Relaxed structures: Si0.15625Ge0.84375/Ge0.9375Sn0.0625 on Ge(001)

Each layer is strained to the substrate's lattice, and an alloy is one quasirandom cell.

A superlattice of the two layers (Ge86Si8Sn2), relaxed in r2SCAN:
96
Lattice="7.9903 0 0 0 7.9903 0 0 0 34.0134" pbc="T T T"
Ge 4.006 0.004 0.677
Si 7.98 0.003 0.695
Ge 4.004 3.991 0.668
Ge 7.982 3.993 0.686
Ge 1.973 0.003 2.061
Ge 6.019 0.031 2.094
Ge 2 3.993 2.08
Ge 5.991 3.965 2.11
Ge 2.015 1.994 3.497
Si 5.979 1.994 3.502
Ge 1.988 5.997 3.479
Ge 6.003 5.996 3.484
Si 4.022 1.994 4.845
Ge 7.964 1.998 4.894
Ge 0 5.992 4.919
Ge 3.996 5.997 4.87
Ge 4.001 0.033 6.246
Ge 4.001 3.963 6.247
Si 7.988 0.005 6.265
Si 7.988 3.99 6.266
Ge 1.972 0.009 7.638
Ge 6.021 0.004 7.645
Ge 1.968 3.985 7.645
Ge 6.025 3.99 7.652
Ge 1.982 1.993 9.068
Ge 6.009 1.993 9.069
Ge 1.986 5.996 9.06
Ge 6.005 5.997 9.062
Ge 0.001 1.97 10.505
Ge 3.994 1.997 10.457
Ge 3.998 5.993 10.462
Ge 7.987 6.019 10.511
Ge 3.998 0.004 11.874
Si 7.987 0.008 11.895
Ge 3.998 3.991 11.877
Ge 7.986 3.986 11.901
Ge 1.976 0.006 13.267
Ge 6.014 0.032 13.283
Ge 2.004 3.99 13.297
Ge 5.985 3.963 13.316
Ge 2.022 1.99 14.713
Si 5.969 1.988 14.703
Ge 1.994 6.001 14.69
Ge 5.995 6.003 14.68
Si 4.028 1.986 16.07
Ge 7.957 1.993 16.079
Ge 4.001 6.005 16.09
Ge 7.984 5.997 16.102
Ge 4.003 0.03 17.485
Ge 7.983 0.005 17.518
Ge 4.012 3.967 17.453
Ge 7.974 3.989 17.498
Ge 2.008 0.008 18.916
Ge 5.983 0.002 18.933
Ge 2.011 3.986 18.863
Ge 5.98 3.993 18.922
Ge 2.009 2.025 20.308
Ge 5.981 2 20.349
Ge 2.007 5.964 20.301
Ge 5.981 5.989 20.352
Ge 0.019 2.018 21.716
Ge 0.02 5.97 21.743
Ge 3.975 2.016 21.765
Ge 3.972 5.971 21.764
Ge 0.081 0.02 23.099
Ge 3.905 7.989 23.144
Ge 0.002 3.97 23.187
Ge 3.992 3.993 23.228
Ge 1.973 0.022 24.622
Sn 6.007 0.016 24.639
Ge 1.977 3.978 24.634
Ge 6.012 3.969 24.643
Ge 1.913 5.996 26.01
Ge 1.993 2.002 26.101
Ge 6.087 5.896 26.102
Ge 5.989 2.083 26.192
Ge 0.019 2.018 27.567
Ge 3.971 2.026 27.583
Ge 0.028 5.973 27.556
Sn 3.976 5.976 27.564
Ge 0.004 0.001 28.97
Ge 0.031 3.995 29.011
Ge 3.994 0.088 29.056
Ge 3.969 3.916 29.111
Ge 1.979 0.016 30.44
Ge 6.014 0.02 30.429
Ge 6.021 3.979 30.446
Ge 1.971 3.981 30.5
Ge 6.002 6.002 31.843
Ge 1.967 1.981 31.896
Ge 6.024 1.992 31.876
Ge 1.989 6.01 31.876
Ge 4 1.992 33.263
Ge 7.986 1.964 33.33
Ge 4.008 5.999 33.27
Ge 7.978 6.028 33.308
